Relaxed structures from a DFT study of these cases:
- trichloro(cyclopentadienyl)hafnium adsorbed on a full inhibitor layer of bis(dimethylamino)dimethylsilane (bound by SiMe2(NMe2)2 → SiC4H12N* + C2H6N*; 1.3 per nm²) on bare W(110)
- the reaction HfCpCl3 → Hf(C5H5)Cl2* + Cl* (HfCpCl3 = trichloro(cyclopentadienyl)hafnium) at a full inhibitor layer of bis(dimethylamino)dimethylsilane (bound by SiMe2(NMe2)2 → SiC4H12N* + C2H6N*; 1.3 per nm²) on bare W(110)
- the reaction HfCpCl3 → C5H4Cl3Hf* + H* (by C-H scission; HfCpCl3 = trichloro(cyclopentadienyl)hafnium) at a full inhibitor layer of bis(dimethylamino)dimethylsilane (bound by SiMe2(NMe2)2 → SiC4H12N* + C2H6N*; 1.3 per nm²) on bare W(110)
- the reaction [C2H6N]* + HfCpCl3 → Cl* + [C2H6N]Hf(C5H5)Cl2 (HfCpCl3 = trichloro(cyclopentadienyl)hafnium) at a full inhibitor layer of bis(dimethylamino)dimethylsilane (bound by SiMe2(NMe2)2 → SiC4H12N* + C2H6N*; 1.3 per nm²) on bare W(110)
- trichloro(cyclopentadienyl)hafnium adsorbed on a full inhibitor layer of bis(dimethylamino)dimethylsilane (bound by SiMe2(NMe2)2 → SiC4H12N* + C2H6N*; 1.3 per nm²), less one molecule per cell, on bare W(110)
- the reaction HfCpCl3 → Hf(C5H5)Cl2* + Cl* (HfCpCl3 = trichloro(cyclopentadienyl)hafnium) at a full inhibitor layer of bis(dimethylamino)dimethylsilane (bound by SiMe2(NMe2)2 → SiC4H12N* + C2H6N*; 1.3 per nm²), less one molecule per cell, on bare W(110)

They can include metastable forms and reference structures, such as a clean host or a free molecule. Learned potentials proposed many of the starting structures, and made any amorphous part.

A slab (C12H36N4Si2W84), relaxed in r2SCAN+rVV10 with the first 42 atoms held:
138
Lattice="12.9382 0 0 -5.9863 11.47 0 0 0 25" pbc="T T F"
W 3.862 0.273 6
W 11.586 0.819 6
W 6.373 1.365 6
W 1.159 1.912 6
W 8.883 2.458 6
W 3.669 3.004 6
W -1.545 3.55 6
W 6.179 4.096 6
W 0.965 4.643 6
W 8.69 5.189 6
W 3.476 5.735 6
W -1.738 6.281 6
W 5.986 6.827 6
W 0.772 7.374 6
W 8.497 7.92 6
W 3.283 8.466 6
W -1.931 9.012 6
W 5.793 9.558 6
W 0.579 10.104 6
W -4.635 10.651 6
W 3.09 11.197 6
W 0 0 8.235
W 7.724 0.546 8.235
W 2.51 1.092 8.235
W 10.235 1.639 8.235
W 5.021 2.185 8.235
W -0.193 2.731 8.235
W 7.531 3.277 8.235
W 2.317 3.823 8.235
W 10.042 4.37 8.235
W 4.828 4.916 8.235
W -0.386 5.462 8.235
W 7.338 6.008 8.235
W 2.124 6.554 8.235
W -3.09 7.101 8.235
W 4.635 7.647 8.235
W -0.579 8.193 8.235
W 7.145 8.739 8.235
W 1.931 9.285 8.235
W -3.283 9.832 8.235
W 4.441 10.378 8.235
W -0.772 10.924 8.235
W 3.871 0.281 10.459
W 11.574 0.801 10.47
W 6.375 1.367 10.486
W 1.156 1.932 10.468
W 8.878 2.443 10.472
W 3.666 2.994 10.482
W -1.545 3.555 10.455
W 6.173 4.088 10.475
W 0.966 4.646 10.474
W 8.696 5.205 10.478
W 3.472 5.719 10.473
W -1.732 6.295 10.489
W 5.993 6.83 10.465
W 0.784 7.379 10.464
W 8.493 7.915 10.476
W 3.302 8.474 10.465
W -1.933 9.002 10.474
W 5.793 9.559 10.471
W 0.571 10.102 10.47
W -4.635 10.656 10.464
W 3.077 11.186 10.488
W 0.01 0.005 12.606
W 10.237 1.638 12.592
W -0.209 2.718 12.6
W 7.538 3.281 12.609
W 10.066 4.384 12.635
W 4.827 4.924 12.595
W -0.38 5.45 12.601
W 2.119 6.578 12.6
W 4.653 7.634 12.6
W 7.165 8.732 12.621
W -3.306 9.872 12.595
W -0.788 10.926 12.589
W 7.729 0.547 12.72
W 2.509 1.105 12.652
W 5.029 2.194 12.735
W 7.366 6.035 12.663
W -3.058 7.098 12.742
W -0.599 8.232 12.73
W 1.915 9.272 12.651
W 2.303 3.845 12.783
W 4.469 10.369 12.787
H 8.344 4.605 13.716
N -1.834 7.716 14.468
H 5.845 2.564 14.737
H -1.004 5.787 14.822
H -2.773 9.626 14.8
H 7.679 1.325 14.851
Si 3.204 2.158 14.864
Si 2.567 10.286 14.889
N 2.372 3.795 15.069
N 4.411 10.431 15.054
H 10.493 1.07 15.267
H 0.484 2.853 15.301
H 4.08 5.035 15.288
H 4.632 8.335 15.312
C -1.303 6.688 15.381
C -2.344 8.774 15.355
C 7.832 0.454 15.527
C 4.997 2.405 15.45
H 6.114 9.279 15.529
H 12.011 0.217 15.557
H 0.503 4.599 15.606
H 2.534 5.822 15.595
C 10.926 0.167 15.706
C 1.062 3.673 15.737
C 3.093 4.889 15.733
C 5.035 9.268 15.715
H 10.604 3.858 15.842
H -0.43 7.07 15.924
H 6.859 0.214 15.954
H 5.266 1.526 16.035
H -3.125 8.375 16.012
H -1.535 9.198 15.967
H 1.485 0.8 16.128
H 5.046 3.287 16.092
H -2.074 6.36 16.089
H 7.446 3.819 16.221
H 2.393 8.109 16.159
H 3.112 0.137 16.262
H 8.475 0.849 16.319
C 2.534 1.064 16.261
H 0.946 9.104 16.305
C 2.039 9.13 16.297
H 7.217 5.663 16.441
C 7.881 4.798 16.47
H 9.384 2.845 16.641
C 9.947 3.785 16.721
H 10.712 0.151 16.785
H 1.194 3.48 16.81
H 3.198 4.691 16.809
N 9.099 4.953 16.767
H 4.849 9.296 16.797
H 2.665 1.55 17.235
H 2.382 9.504 17.269
H 10.587 3.759 17.608

A slab (C10ClH30N3Si2W84), relaxed in r2SCAN+rVV10 with the first 42 atoms held:
130
Lattice="12.9382 0 0 -5.9863 11.47 0 0 0 30" pbc="T T F"
W 3.862 0.273 6
W 11.586 0.819 6
W 6.373 1.365 6
W 1.159 1.912 6
W 8.883 2.458 6
W 3.669 3.004 6
W -1.545 3.55 6
W 6.179 4.096 6
W 0.965 4.643 6
W 8.69 5.189 6
W 3.476 5.735 6
W -1.738 6.281 6
W 5.986 6.827 6
W 0.772 7.374 6
W 8.497 7.92 6
W 3.283 8.466 6
W -1.931 9.012 6
W 5.793 9.558 6
W 0.579 10.104 6
W -4.635 10.651 6
W 3.09 11.197 6
W 0 0 8.235
W 7.724 0.546 8.235
W 2.51 1.092 8.235
W 10.235 1.639 8.235
W 5.021 2.185 8.235
W -0.193 2.731 8.235
W 7.531 3.277 8.235
W 2.317 3.823 8.235
W 10.042 4.37 8.235
W 4.828 4.916 8.235
W -0.386 5.462 8.235
W 7.338 6.008 8.235
W 2.124 6.554 8.235
W -3.09 7.101 8.235
W 4.635 7.647 8.235
W -0.579 8.193 8.235
W 7.145 8.739 8.235
W 1.931 9.285 8.235
W -3.283 9.832 8.235
W 4.441 10.378 8.235
W -0.772 10.924 8.235
W 3.872 0.278 10.457
W 11.574 0.803 10.47
W 6.371 1.367 10.482
W 1.158 1.93 10.467
W 8.875 2.446 10.476
W 3.671 2.997 10.482
W -1.544 3.551 10.453
W 6.179 4.098 10.484
W 0.969 4.642 10.473
W 8.708 5.205 10.465
W 3.473 5.721 10.482
W -1.728 6.296 10.485
W 5.991 6.831 10.475
W 0.784 7.378 10.468
W 8.491 7.909 10.475
W 3.299 8.48 10.47
W -1.93 9 10.473
W 5.79 9.555 10.47
W 0.574 10.102 10.473
W -4.636 10.653 10.462
W 3.078 11.187 10.492
W 0.009 0.006 12.602
W 2.526 1.094 12.646
W 10.236 1.652 12.6
W -0.209 2.707 12.603
W 7.555 3.276 12.581
W 10.048 4.379 12.613
W 4.793 4.882 12.614
W -0.385 5.442 12.588
W 2.098 6.571 12.606
W 4.652 7.672 12.62
W 7.175 8.777 12.617
W -3.299 9.861 12.589
W -0.787 10.92 12.587
W 7.719 0.544 12.729
W 5.026 2.196 12.737
W 7.399 6.046 12.676
W -3.076 7.079 12.738
W -0.605 8.222 12.738
W 1.909 9.274 12.655
W 2.298 3.855 12.783
W 4.465 10.378 12.8
N -1.859 7.691 14.478
Cl 5.695 6.146 14.58
H 5.804 2.72 14.731
H 7.563 1.347 14.804
H -1.033 5.762 14.837
H -2.739 9.63 14.797
Si 3.209 2.141 14.873
Si 2.563 10.342 14.882
H 0.42 2.457 15.071
N 2.172 3.66 15.071
N 4.397 10.566 15.068
H 10.378 1.22 15.187
C -1.387 6.641 15.394
C -2.358 8.76 15.357
H 11.931 0.444 15.525
C 7.757 0.492 15.492
C 4.968 2.568 15.46
H 0.165 4.177 15.459
H 3.649 5.101 15.533
H 4.672 8.508 15.47
C 0.836 3.328 15.597
H 6.136 9.494 15.59
C 10.848 0.354 15.666
H 1.982 5.654 15.701
C 5.061 9.469 15.797
H 6.79 0.216 15.913
C 2.658 4.804 15.856
H 4.957 3.512 16.009
H -2.203 6.281 16.035
H -0.567 7.012 16.021
H -3.171 8.39 15.992
H -1.552 9.152 15.995
H 1.642 0.562 16.088
H 5.304 1.771 16.124
H 2.453 8.156 16.137
H 3.339 0.124 16.275
H 8.379 0.935 16.275
C 2.641 0.964 16.252
H 0.97 9.096 16.276
C 2.06 9.163 16.28
H 10.622 0.378 16.742
H 0.888 3.083 16.666
H 2.676 4.561 16.927
H 4.896 9.574 16.877
H 2.675 1.462 17.228
H 2.381 9.542 17.257

A molecule (C7Cl2H11HfN), relaxed in r2SCAN+rVV10:
22
C7Cl2H11HfN
C -0.046 -2.125 -1.056
N 0.667 -0.885 -0.871
C 1.909 -0.862 -1.64
H 0.563 -2.982 -0.738
H -0.969 -2.133 -0.48
H -0.301 -2.279 -2.113
H 1.711 -0.956 -2.715
H 2.585 -1.667 -1.326
H 2.451 0.081 -1.499
Hf 0.56 0.861 0.086
C -1.725 1.739 0.499
C -1.845 0.334 0.418
C -1.151 -0.23 1.52
C -0.604 0.829 2.278
C -0.948 2.045 1.642
H -2.116 2.452 -0.209
H -2.363 -0.211 -0.356
H -1.043 -1.281 1.735
H 0.008 0.727 3.16
H -0.647 3.033 1.958
Cl 0.726 2.501 -1.616
Cl 2.577 1.008 1.321

A slab (C11Cl3H23HfN2SiW84), relaxed in r2SCAN+rVV10 with the first 42 atoms held:
125
Lattice="12.9382 0 0 -5.9863 11.47 0 0 0 25" pbc="T T F"
W 3.862 0.273 6
W 11.586 0.819 6
W 6.373 1.365 6
W 1.159 1.912 6
W 8.883 2.458 6
W 3.669 3.004 6
W -1.545 3.55 6
W 6.179 4.096 6
W 0.965 4.643 6
W 8.69 5.189 6
W 3.476 5.735 6
W -1.738 6.281 6
W 5.986 6.827 6
W 0.772 7.374 6
W 8.497 7.92 6
W 3.283 8.466 6
W -1.931 9.012 6
W 5.793 9.558 6
W 0.579 10.104 6
W -4.635 10.651 6
W 3.09 11.197 6
W 0 0 8.235
W 7.724 0.546 8.235
W 2.51 1.092 8.235
W 10.235 1.639 8.235
W 5.021 2.185 8.235
W -0.193 2.731 8.235
W 7.531 3.277 8.235
W 2.317 3.823 8.235
W 10.042 4.37 8.235
W 4.828 4.916 8.235
W -0.386 5.462 8.235
W 7.338 6.008 8.235
W 2.124 6.554 8.235
W -3.09 7.101 8.235
W 4.635 7.647 8.235
W -0.579 8.193 8.235
W 7.145 8.739 8.235
W 1.931 9.285 8.235
W -3.283 9.832 8.235
W 4.441 10.378 8.235
W -0.772 10.924 8.235
W 3.85 0.273 10.478
W 11.578 0.803 10.478
W 6.376 1.365 10.492
W 1.158 1.918 10.463
W 8.882 2.441 10.469
W 3.669 3.004 10.464
W -1.541 3.551 10.456
W 6.187 4.093 10.484
W 0.967 4.648 10.474
W 8.686 5.186 10.477
W 3.478 5.736 10.465
W -1.734 6.298 10.473
W 5.992 6.834 10.473
W 0.78 7.385 10.467
W 8.484 7.91 10.476
W 3.293 8.475 10.477
W -1.912 9.019 10.492
W 5.782 9.55 10.46
W 0.573 10.11 10.488
W -4.65 10.65 10.451
W 3.08 11.19 10.483
W -0.014 0.025 12.573
W 10.259 1.66 12.597
W 5.018 2.203 12.638
W -0.179 2.733 12.641
W 2.306 3.812 12.617
W 10.09 4.341 12.598
W 4.79 4.91 12.604
W -0.346 5.451 12.587
W 2.113 6.577 12.628
W -3.059 7.043 12.621
W 4.644 7.623 12.61
W 7.142 8.675 12.647
W 1.917 9.274 12.65
W -3.381 9.897 12.626
W 7.754 0.578 12.715
W 2.479 1.104 12.653
W 7.502 3.301 12.703
W 7.388 5.984 12.73
W -0.795 10.885 12.714
W -0.581 8.256 12.762
W 4.477 10.374 12.761
N 7.44 4.632 14.477
H 7.627 1.505 14.66
Cl 4.644 0.986 14.809
H 5.319 4.545 14.828
H 9.56 4.682 14.84
Si 2.582 10.466 14.82
Cl -1.782 7.505 14.903
Cl -4.634 9.227 14.897
N 4.405 10.437 15.054
Hf -2.266 10.007 15.239
H 10.75 1.051 15.26
H 4.375 8.329 15.302
C 7.949 0.706 15.388
C 6.274 4.596 15.374
C 8.601 4.695 15.38
H 12.135 0.02 15.592
H 5.929 9.103 15.642
C 11.049 0.103 15.714
C 4.851 9.209 15.742
H 7.065 0.546 16.005
H 8.722 1.205 15.975
H 6.297 3.7 16.012
H 6.25 5.489 16.01
H 8.595 5.622 15.968
H 2.226 8.286 16.048
H 8.595 3.838 16.066
H 0.823 9.336 16.077
C 1.907 9.321 16.17
H 10.81 0.12 16.787
H 4.59 9.253 16.808
H 2.187 9.673 17.17
H 3.461 0.921 17.352
C -1.122 10.652 17.421
H -0.151 11.119 17.392
C -2.375 11.325 17.411
H -0.631 8.485 17.547
C -1.375 9.267 17.523
C -3.389 10.353 17.501
H -4.451 10.547 17.498
H -3.286 8.129 17.603
C -2.775 9.079 17.56

A slab (C11Cl3H23HfN2SiW84), relaxed in r2SCAN+rVV10 with the first 42 atoms held:
125
Lattice="12.9382 0 0 -5.9863 11.47 0 0 0 25" pbc="T T F"
W 3.862 0.273 6
W 11.586 0.819 6
W 6.373 1.365 6
W 1.159 1.912 6
W 8.883 2.458 6
W 3.669 3.004 6
W -1.545 3.55 6
W 6.179 4.096 6
W 0.965 4.643 6
W 8.69 5.189 6
W 3.476 5.735 6
W -1.738 6.281 6
W 5.986 6.827 6
W 0.772 7.374 6
W 8.497 7.92 6
W 3.283 8.466 6
W -1.931 9.012 6
W 5.793 9.558 6
W 0.579 10.104 6
W -4.635 10.651 6
W 3.09 11.197 6
W 0 0 8.235
W 7.724 0.546 8.235
W 2.51 1.092 8.235
W 10.235 1.639 8.235
W 5.021 2.185 8.235
W -0.193 2.731 8.235
W 7.531 3.277 8.235
W 2.317 3.823 8.235
W 10.042 4.37 8.235
W 4.828 4.916 8.235
W -0.386 5.462 8.235
W 7.338 6.008 8.235
W 2.124 6.554 8.235
W -3.09 7.101 8.235
W 4.635 7.647 8.235
W -0.579 8.193 8.235
W 7.145 8.739 8.235
W 1.931 9.285 8.235
W -3.283 9.832 8.235
W 4.441 10.378 8.235
W -0.772 10.924 8.235
W 3.674 2.991 10.446
W 3.854 0.265 10.471
W 11.577 0.8 10.476
W 6.38 1.372 10.481
W 1.161 1.907 10.471
W 8.877 2.437 10.467
W -1.541 3.557 10.461
W 6.192 4.11 10.463
W 0.964 4.65 10.474
W 8.686 5.192 10.475
W 3.466 5.732 10.465
W -1.743 6.292 10.467
W 5.991 6.838 10.466
W 0.771 7.366 10.493
W 8.477 7.915 10.474
W 3.288 8.462 10.49
W -1.931 9.007 10.471
W 5.79 9.559 10.47
W 0.577 10.115 10.472
W -4.631 10.659 10.484
W 3.078 11.187 10.485
W 0.001 0.025 12.62
W 10.238 1.634 12.587
W 5.021 2.19 12.565
W 2.371 3.791 12.602
W 10.045 4.32 12.575
W 4.838 4.929 12.56
W -3.092 7.07 12.645
W 4.659 7.648 12.597
W -0.55 8.265 12.649
W 7.157 8.725 12.627
W -3.296 9.855 12.621
W -0.792 10.923 12.614
W 2.485 1.073 12.71
W -0.22 2.752 12.657
W 7.498 3.315 12.696
W -0.405 5.447 12.707
W 7.395 6.004 12.732
W 1.911 9.282 12.662
W 7.715 0.577 12.752
W 2.134 6.508 12.788
W 4.457 10.379 12.784
N 7.382 4.65 14.471
H 7.686 1.588 14.622
Cl -1.417 7.007 14.565
H 5.236 4.636 14.742
Cl 2.911 2.617 14.876
H 9.476 4.678 14.888
Si 2.465 10.434 14.872
Hf 0.975 4.326 15.046
N 4.31 10.402 15.056
C 7.861 0.737 15.34
H 10.652 0.999 15.283
C 6.18 4.614 15.317
Cl 2.255 6.402 15.344
H 4.287 8.291 15.276
C 8.512 4.695 15.415
H 5.864 9.062 15.546
H 6.047 11.43 15.618
C 10.949 0.054 15.738
H 11.105 3.002 15.662
C 4.786 9.164 15.705
H 6.915 0.624 15.872
H 6.137 3.689 15.91
H 8.614 1.152 16.015
H 6.157 5.479 15.991
H 8.493 5.617 16.01
H 8.479 3.832 16.093
C -1.004 3.35 16.256
H 0.345 1.579 16.364
H 0.7 9.591 16.361
C 1.79 9.591 16.428
C 0.133 2.601 16.636
H 2.117 8.565 16.559
H -1.56 5.467 16.667
H 10.705 0.065 16.81
C -0.852 4.661 16.769
H 4.576 9.189 16.782
H 2.083 10.175 17.308
C 0.987 3.45 17.387
C 0.374 4.719 17.475
H 1.942 3.173 17.807
H 0.777 5.587 17.973

A slab (C11Cl3H23HfN2SiW84), relaxed in r2SCAN+rVV10 with the first 42 atoms held:
125
Lattice="12.9382 0 0 -5.9863 11.47 0 0 0 25" pbc="T T F"
W 3.862 0.273 6
W 11.586 0.819 6
W 6.373 1.365 6
W 1.159 1.912 6
W 8.883 2.458 6
W 3.669 3.004 6
W -1.545 3.55 6
W 6.179 4.096 6
W 0.965 4.643 6
W 8.69 5.189 6
W 3.476 5.735 6
W -1.738 6.281 6
W 5.986 6.827 6
W 0.772 7.374 6
W 8.497 7.92 6
W 3.283 8.466 6
W -1.931 9.012 6
W 5.793 9.558 6
W 0.579 10.104 6
W -4.635 10.651 6
W 3.09 11.197 6
W 0 0 8.235
W 7.724 0.546 8.235
W 2.51 1.092 8.235
W 10.235 1.639 8.235
W 5.021 2.185 8.235
W -0.193 2.731 8.235
W 7.531 3.277 8.235
W 2.317 3.823 8.235
W 10.042 4.37 8.235
W 4.828 4.916 8.235
W -0.386 5.462 8.235
W 7.338 6.008 8.235
W 2.124 6.554 8.235
W -3.09 7.101 8.235
W 4.635 7.647 8.235
W -0.579 8.193 8.235
W 7.145 8.739 8.235
W 1.931 9.285 8.235
W -3.283 9.832 8.235
W 4.441 10.378 8.235
W -0.772 10.924 8.235
W 3.845 0.267 10.475
W 11.577 0.809 10.485
W 6.392 1.376 10.467
W 1.155 1.911 10.471
W 8.886 2.448 10.47
W 3.664 2.992 10.467
W -1.544 3.552 10.468
W 6.187 4.102 10.472
W 0.965 4.639 10.473
W 8.684 5.187 10.482
W 3.471 5.739 10.477
W -1.725 6.298 10.478
W 5.985 6.829 10.459
W 0.78 7.379 10.477
W 8.49 7.912 10.474
W 3.29 8.479 10.494
W -1.915 9.013 10.482
W 5.782 9.547 10.481
W 0.571 10.099 10.455
W -4.64 10.654 10.457
W 3.089 11.198 10.476
W 0.014 0.02 12.597
W 7.73 0.609 12.642
W 10.223 1.675 12.624
W 4.977 2.208 12.6
W -0.18 2.73 12.649
W 2.292 3.8 12.635
W 10.074 4.377 12.613
W 4.788 4.894 12.586
W -0.37 5.465 12.618
W 2.114 6.542 12.643
W -3.11 7.067 12.622
W 7.134 8.703 12.591
W 1.978 9.242 12.65
W -0.716 10.909 12.608
W 2.515 1.077 12.692
W 7.493 3.301 12.712
W 7.348 5.961 12.708
W 4.673 7.613 12.7
W -3.319 9.888 12.652
W -0.55 8.205 12.772
W 4.458 10.416 12.766
N 7.44 4.625 14.479
H 5.21 6.932 14.678
Cl -3.84 8.522 14.723
H 9.567 4.784 14.798
Si 3.439 8.985 14.821
Cl 6.329 0.078 14.896
H 5.335 4.506 14.874
N 4.579 10.461 15.02
Hf -2.003 10.441 15.134
H 6.389 9.387 15.217
C 4.508 7.484 15.348
Cl -0.703 8.298 15.348
H 8.935 0.3 15.356
H 10.537 1.058 15.436
C 6.3 4.491 15.401
C 8.623 4.661 15.355
H 6.53 11.147 15.401
C 5.899 10.272 15.622
C 9.96 0.155 15.686
H 1.624 1.062 15.677
H 3.829 6.728 15.745
H 6.342 3.534 15.939
H 8.695 3.739 15.945
H 8.581 5.521 16.037
H 4.11 1.929 16.148
H 6.302 5.307 16.135
H 5.158 7.843 16.153
C 2.375 0.541 16.255
C 2.393 9.069 16.397
H 1.683 9.891 16.426
C 3.686 1.008 16.522
H 1.835 8.138 16.503
H 5.817 10.178 16.715
H 9.971 0.024 16.776
H -4.646 10.146 16.898
C -3.764 10.765 16.911
H 3.084 9.155 17.244
C 4.335 0.053 17.348
C -2.555 10.463 17.585
H 5.348 0.116 17.714
H -2.353 9.573 18.163

A slab (C6H18N2SiW84), relaxed in r2SCAN+rVV10 with the first 42 atoms held:
111
Lattice="12.9382 0 0 -5.9863 11.47 0 0 0 25" pbc="T T F"
W 3.862 0.273 6
W 11.586 0.819 6
W 6.373 1.365 6
W 1.159 1.912 6
W 8.883 2.458 6
W 3.669 3.004 6
W -1.545 3.55 6
W 6.179 4.096 6
W 0.965 4.643 6
W 8.69 5.189 6
W 3.476 5.735 6
W -1.738 6.281 6
W 5.986 6.827 6
W 0.772 7.374 6
W 8.497 7.92 6
W 3.283 8.466 6
W -1.931 9.012 6
W 5.793 9.558 6
W 0.579 10.104 6
W -4.635 10.651 6
W 3.09 11.197 6
W 0 0 8.235
W 7.724 0.546 8.235
W 2.51 1.092 8.235
W 10.235 1.639 8.235
W 5.021 2.185 8.235
W -0.193 2.731 8.235
W 7.531 3.277 8.235
W 2.317 3.823 8.235
W 10.042 4.37 8.235
W 4.828 4.916 8.235
W -0.386 5.462 8.235
W 7.338 6.008 8.235
W 2.124 6.554 8.235
W -3.09 7.101 8.235
W 4.635 7.647 8.235
W -0.579 8.193 8.235
W 7.145 8.739 8.235
W 1.931 9.285 8.235
W -3.283 9.832 8.235
W 4.441 10.378 8.235
W -0.772 10.924 8.235
W 3.86 0.272 10.472
W 11.579 0.802 10.483
W 6.382 1.374 10.475
W 1.154 1.912 10.47
W 8.885 2.454 10.466
W 3.665 2.997 10.46
W -1.54 3.55 10.468
W 6.186 4.103 10.48
W 0.967 4.642 10.472
W 8.681 5.185 10.484
W 3.475 5.741 10.474
W -1.736 6.285 10.464
W 5.988 6.833 10.473
W 0.78 7.377 10.475
W 8.488 7.913 10.475
W 3.293 8.482 10.489
W -1.93 9.014 10.47
W 5.788 9.552 10.48
W 0.566 10.11 10.454
W -4.633 10.653 10.472
W 3.083 11.194 10.473
W 0.027 0.007 12.623
W 7.724 0.58 12.621
W 2.52 1.093 12.639
W 10.229 1.667 12.613
W 5 2.174 12.626
W -0.182 2.723 12.641
W 2.301 3.815 12.632
W 10.08 4.377 12.61
W 4.788 4.892 12.582
W -0.381 5.466 12.632
W 2.098 6.566 12.639
W -3.075 7.094 12.628
W -0.575 8.186 12.639
W 7.17 8.721 12.616
W -3.273 9.829 12.631
W -0.751 10.915 12.625
W 7.499 3.295 12.716
W 7.38 5.99 12.719
W 4.663 7.639 12.693
W 1.92 9.285 12.658
W 4.447 10.412 12.779
N 7.443 4.63 14.469
H 5.093 6.989 14.742
H 5.327 4.551 14.839
H 9.568 4.741 14.812
Si 3.339 9.001 14.816
N 4.472 10.468 15.037
H 8.792 0.285 15.299
H 6.287 9.41 15.3
H 10.38 1.075 15.414
C 6.288 4.532 15.377
C 8.615 4.658 15.362
C 4.365 7.513 15.408
H 6.403 11.163 15.516
C 9.813 0.165 15.663
C 5.771 10.283 15.699
H 3.675 6.74 15.75
H 6.3 3.584 15.93
H 8.656 3.747 15.97
H 8.585 5.536 16.02
H 6.291 5.364 16.092
H 1.37 9.969 16.067
H 4.985 7.843 16.248
H 1.467 8.217 16.207
C 2.058 9.136 16.203
H 9.793 0.053 16.754
H 5.641 10.17 16.784
H 2.566 9.233 17.17

A slab (C11Cl3H23HfN2SiW84), relaxed in r2SCAN+rVV10 with the first 42 atoms held:
125
Lattice="12.9382 0 0 -5.9863 11.47 0 0 0 25" pbc="T T F"
W 3.862 0.273 6
W 11.586 0.819 6
W 6.373 1.365 6
W 1.159 1.912 6
W 8.883 2.458 6
W 3.669 3.004 6
W -1.545 3.55 6
W 6.179 4.096 6
W 0.965 4.643 6
W 8.69 5.189 6
W 3.476 5.735 6
W -1.738 6.281 6
W 5.986 6.827 6
W 0.772 7.374 6
W 8.497 7.92 6
W 3.283 8.466 6
W -1.931 9.012 6
W 5.793 9.558 6
W 0.579 10.104 6
W -4.635 10.651 6
W 3.09 11.197 6
W 0 0 8.235
W 7.724 0.546 8.235
W 2.51 1.092 8.235
W 10.235 1.639 8.235
W 5.021 2.185 8.235
W -0.193 2.731 8.235
W 7.531 3.277 8.235
W 2.317 3.823 8.235
W 10.042 4.37 8.235
W 4.828 4.916 8.235
W -0.386 5.462 8.235
W 7.338 6.008 8.235
W 2.124 6.554 8.235
W -3.09 7.101 8.235
W 4.635 7.647 8.235
W -0.579 8.193 8.235
W 7.145 8.739 8.235
W 1.931 9.285 8.235
W -3.283 9.832 8.235
W 4.441 10.378 8.235
W -0.772 10.924 8.235
W 3.863 0.27 10.459
W 11.584 0.814 10.497
W 6.381 1.374 10.483
W 1.154 1.915 10.477
W 8.877 2.439 10.477
W 3.677 2.985 10.459
W -1.539 3.55 10.461
W 6.185 4.104 10.481
W 0.955 4.649 10.468
W 8.685 5.178 10.471
W 3.483 5.737 10.46
W -1.736 6.292 10.462
W 5.985 6.835 10.47
W 0.78 7.382 10.479
W 8.486 7.905 10.469
W 3.297 8.472 10.473
W -1.935 9.02 10.462
W 5.795 9.564 10.472
W 0.573 10.117 10.471
W -4.641 10.651 10.476
W 3.086 11.19 10.486
W 10.233 1.649 12.594
W 4.979 2.211 12.646
W 2.313 3.835 12.63
W 10.06 4.391 12.578
W 4.771 4.921 12.604
W -0.415 5.445 12.629
W -3.101 7.095 12.604
W 4.63 7.658 12.613
W 7.152 8.688 12.627
W 1.948 9.33 12.648
W -3.276 9.77 12.604
W -0.76 10.923 12.606
W -5.962 11.423 12.639
W 7.716 0.595 12.744
W 2.566 1.08 12.663
W -0.195 2.777 12.737
W 7.483 3.308 12.702
W 7.376 5.999 12.717
W 2.137 6.585 12.67
W -0.569 8.235 12.657
W 4.468 10.392 12.801
N 7.582 4.646 14.459
Cl 0.381 6.749 14.579
H 9.754 4.711 14.681
Cl 1.582 0.06 14.843
H 7.566 1.465 14.75
H 5.53 4.522 14.946
Si 2.476 10.394 14.884
Hf 1.986 2.559 15.116
N 4.31 10.469 15.08
H 10.444 1.101 15.261
Cl -0.408 2.956 15.32
C 8.81 4.678 15.265
C 6.493 4.667 15.445
H 4.465 8.371 15.355
C 7.752 0.609 15.451
H 5.964 9.276 15.613
C 10.826 0.196 15.742
H 11.913 0.212 15.666
C 4.881 9.294 15.766
H 6.782 0.399 15.907
H 8.868 3.795 15.915
H 8.856 5.586 15.882
H 4.979 2.428 15.962
H 6.475 5.624 15.981
H 3.801 4.875 16.102
H 8.422 1.042 16.2
H 6.612 3.858 16.179
H 2.23 8.279 16.255
H 0.775 9.277 16.28
C 1.866 9.304 16.31
C 4.054 2.673 16.461
C 3.435 3.954 16.527
H 10.541 0.214 16.804
H 4.663 9.332 16.841
C 3.231 1.757 17.154
H 3.417 0.698 17.259
C 2.229 3.811 17.254
H 2.174 9.74 17.267
H 1.516 4.598 17.453
C 2.102 2.454 17.64
H 1.275 2.025 18.185
